Relaxed structures: Cmcm InVO4(011) on Cmcm Ta3N5(110)

1 cell of InVO4(011) on 1 of Ta3N5(110), with [100] along [1-10]; the film is strained by −4.3% and −4.8% in the plane and +4.0% along its normal. The learned potential PET-MAD placed the film on the substrate, for up to three pairs of terminations. DFT then relaxed up to 6 Å on each side of the interface, with the rest of the substrate held and the rest of the film rigid, and the same atoms of each slab alone.

The interface (14 In, 70 N, 56 O, 42 Ta and 14 V atoms), relaxed in r2SCAN+rVV10:
196
Lattice="5.4743 0 0 0 10.272 0 0 0 57.6" pbc="T T F"
N 0.017 5.902 6.844
N 0.022 9.509 6.846
N 0.725 2.568 7.148
Ta 0.86 7.705 7.38
Ta 1.366 0.642 7.565
Ta 1.364 4.5 7.565
N 2.422 6.398 7.687
N 2.427 9.009 7.683
N 3.302 1.212 8.047
N 3.303 3.927 8.042
Ta 4.069 5.758 8.323
Ta 4.071 9.65 8.325
Ta 4.644 2.568 8.6
N 5.16 7.705 8.871
N 0.367 0.751 9.133
N 0.366 4.384 9.132
N 3.914 5.898 10.438
N 3.913 9.512 10.438
N 4.569 2.568 10.694
Ta 4.955 7.702 10.897
Ta 0.092 0.607 11.125
Ta 0.092 4.526 11.125
N 0.919 6.36 11.478
N 0.922 9.046 11.479
N 1.83 1.224 11.746
N 1.83 3.912 11.746
Ta 2.659 5.753 12.059
Ta 2.659 9.655 12.059
Ta 3.265 2.568 12.289
N 3.649 7.704 12.434
N 4.333 0.757 12.692
N 4.333 4.379 12.692
N 2.53 5.893 14.081
N 2.53 9.515 14.081
N 3.214 2.568 14.34
Ta 3.597 7.704 14.485
Ta 4.203 0.617 14.714
Ta 4.203 4.519 14.714
N 5.033 6.36 15.028
N 5.033 9.048 15.028
N 0.459 1.224 15.369
N 0.459 3.912 15.369
Ta 1.289 5.753 15.683
Ta 1.289 9.655 15.683
Ta 1.895 2.568 15.912
N 2.278 7.704 16.057
N 2.962 0.757 16.316
N 2.962 4.379 16.316
N 1.159 5.893 17.705
N 1.159 9.515 17.705
N 1.843 2.568 17.963
Ta 2.226 7.704 18.108
Ta 2.832 0.617 18.338
Ta 2.832 4.519 18.338
N 3.662 6.36 18.651
N 3.662 9.048 18.651
N 4.563 1.224 18.992
N 4.563 3.912 18.992
Ta 5.392 5.753 19.306
Ta 5.392 9.655 19.306
Ta 0.524 2.568 19.535
N 0.907 7.704 19.68
N 1.591 0.757 19.939
N 1.591 4.379 19.939
N 5.263 5.893 21.328
N 5.263 9.515 21.328
N 0.472 2.568 21.587
Ta 0.856 7.704 21.732
Ta 1.462 0.617 21.961
Ta 1.462 4.519 21.961
N 2.291 6.36 22.275
N 2.291 9.048 22.275
N 3.192 1.224 22.616
N 3.192 3.912 22.616
Ta 4.021 5.753 22.93
Ta 4.021 9.655 22.93
Ta 4.627 2.568 23.159
N 5.011 7.704 23.304
N 0.221 0.757 23.563
N 0.221 4.379 23.563
N 3.892 5.893 24.952
N 3.892 9.515 24.952
N 4.576 2.568 25.21
Ta 4.959 7.704 25.355
Ta 0.091 0.617 25.585
Ta 0.091 4.519 25.585
N 0.918 6.36 25.906
N 0.917 9.05 25.88
N 1.82 1.234 26.206
N 1.831 3.911 26.2
Ta 2.652 5.737 26.544
Ta 2.644 9.684 26.512
Ta 3.273 2.584 26.776
N 3.626 7.693 26.928
N 4.316 0.783 27.191
N 4.336 4.365 27.218
N 2.474 9.556 28.501
N 2.485 5.832 28.563
N 3.114 2.593 28.826
Ta 3.574 7.704 28.959
Ta 4.154 0.606 29.238
Ta 4.18 4.497 29.304
N 4.969 6.351 29.547
N 4.972 9.066 29.507
N 0.394 1.255 29.88
N 0.413 3.916 29.952
Ta 1.289 5.776 30.109
Ta 1.324 9.679 30.067
N 2.07 7.743 30.334
Ta 1.926 2.471 30.389
N 2.865 0.72 30.784
N 2.899 4.324 30.914
O 1.277 6.163 32.132
O 1.014 9.301 32.126
O 3.696 8.022 32.305
V 2.024 7.813 32.436
O 1.659 2.523 32.527
In 2.333 4.53 32.983
In 4.743 9.49 33.259
V 1.894 1.48 33.956
O 1.831 7.736 34.12
O 3.354 0.516 34.16
O 0.521 0.503 34.425
O 3.514 5.453 34.477
O 4.668 2.981 34.596
O 0.906 5.097 34.61
O 4.67 8.157 34.886
O 2.023 2.582 35.099
V 4.846 4.534 35.183
In 2.058 6.423 35.802
In 4.611 1.313 35.858
V 4.718 8.289 36.531
O 4.746 4.657 36.833
O 4.689 9.873 37.046
O 0.68 7.496 37.098
O 3.319 7.481 37.17
O 0.52 2.175 37.333
O 3.365 2.214 37.344
O 1.976 10.137 37.369
O 1.988 5.049 37.482
V 1.95 1.42 37.971
In 4.687 3.295 38.556
In 1.951 8.43 38.556
V 1.95 5.168 39.141
O 1.95 1.517 39.635
O 1.95 6.705 39.747
O 0.543 4.38 39.805
O 3.357 4.382 39.806
O 0.621 9.298 40.019
O 3.282 9.302 40.017
O 4.686 6.972 40.076
O 4.686 1.89 40.187
V 4.688 8.51 40.681
In 1.95 0.114 41.267
In 4.688 5.249 41.267
V 4.687 1.987 41.852
O 4.687 8.608 42.346
O 0.62 1.2 42.516
O 3.28 1.199 42.516
O 4.687 3.524 42.458
O 0.545 6.12 42.727
O 3.358 6.117 42.729
O 1.948 3.791 42.787
O 1.949 8.981 42.898
V 1.95 5.329 43.392
In 1.951 2.068 43.977
In 4.687 7.205 43.978
V 1.95 9.078 44.562
O 1.95 5.436 45.049
O 1.952 0.36 45.153
O 0.536 8.31 45.245
O 3.363 8.309 45.245
O 0.623 2.982 45.378
O 3.279 2.983 45.377
O 4.687 0.627 45.559
O 4.688 5.78 45.583
V 4.688 2.213 46.04
In 1.95 3.988 46.682
In 4.685 9.216 46.767
V 4.687 5.909 47.231
O 4.687 2.435 47.678
O 4.689 7.452 47.844
O 0.608 5.109 47.889
O 3.288 5.111 47.886
O 0.512 10.082 48.284
O 3.391 10.083 48.289
O 1.949 2.741 48.408
O 1.949 7.677 48.7
V 1.95 9.362 49.033
In 4.689 1.139 49.349
In 1.949 5.839 49.363
V 1.95 2.777 50.093
O 0.587 1.944 50.63
O 3.31 1.94 50.629
O 1.945 9.608 50.599
O 1.954 4.446 50.73

The strained slab of Cmcm InVO4(011) alone (14 In, 56 O and 14 V atoms), relaxed in r2SCAN+rVV10:
84
Lattice="5.4743 0 0 0 10.272 0 0 0 32" pbc="T T F"
O 1.846 6.201 6.585
O 0.717 8.849 6.636
O 3.395 8.586 6.653
O 1.923 2.647 7.197
V 1.97 7.845 7.189
In 1.913 4.588 7.762
In 4.725 9.492 7.897
V 1.955 1.613 8.62
O 0.542 0.602 8.917
O 3.382 0.602 8.851
O 1.946 7.858 8.88
O 0.61 5.378 9.247
O 3.255 5.364 9.22
O 4.698 3.056 9.276
O 4.688 8.139 9.513
O 1.978 2.678 9.818
V 4.67 4.599 9.896
In 4.679 1.358 10.485
In 1.944 6.499 10.501
V 4.681 8.323 11.161
O 4.663 4.712 11.547
O 4.675 9.913 11.642
O 0.613 7.543 11.815
O 3.274 7.541 11.812
O 0.517 2.223 12.012
O 3.377 2.212 12.017
O 1.94 10.17 12.054
O 1.939 5.098 12.158
V 1.943 1.455 12.65
In 4.68 3.33 13.236
In 1.944 8.465 13.235
V 1.943 5.203 13.82
O 1.942 1.552 14.315
O 1.943 6.74 14.426
O 0.536 4.415 14.484
O 3.35 4.417 14.485
O 0.614 9.333 14.698
O 3.275 9.336 14.696
O 4.678 7.007 14.755
O 4.679 1.925 14.866
V 4.68 8.545 15.361
In 1.943 0.149 15.946
In 4.681 5.284 15.946
V 4.68 2.022 16.531
O 4.68 8.643 17.025
O 4.68 3.559 17.137
O 0.613 1.235 17.196
O 3.273 1.234 17.195
O 0.538 6.155 17.407
O 3.351 6.151 17.409
O 1.941 3.826 17.466
O 1.942 9.015 17.577
V 1.943 5.364 18.071
In 1.944 2.102 18.657
In 4.68 7.239 18.657
V 1.943 9.113 19.242
O 1.943 5.47 19.728
O 1.944 0.394 19.832
O 0.529 8.345 19.924
O 3.356 8.344 19.924
O 0.615 3.017 20.057
O 3.272 3.018 20.056
O 4.68 0.662 20.238
O 4.68 5.815 20.262
V 4.681 2.247 20.719
In 1.942 4.023 21.361
In 4.678 9.251 21.446
V 4.68 5.944 21.91
O 4.68 2.47 22.357
O 4.682 7.487 22.523
O 0.601 5.143 22.568
O 3.281 5.146 22.565
O 0.505 10.117 22.963
O 3.384 10.117 22.968
O 1.942 2.776 23.087
O 1.942 7.711 23.379
V 1.943 9.397 23.713
In 4.682 1.174 24.029
In 1.942 5.874 24.043
V 1.943 2.811 24.772
O 0.58 1.979 25.309
O 3.303 1.975 25.308
O 1.938 9.642 25.279
O 1.946 4.48 25.41
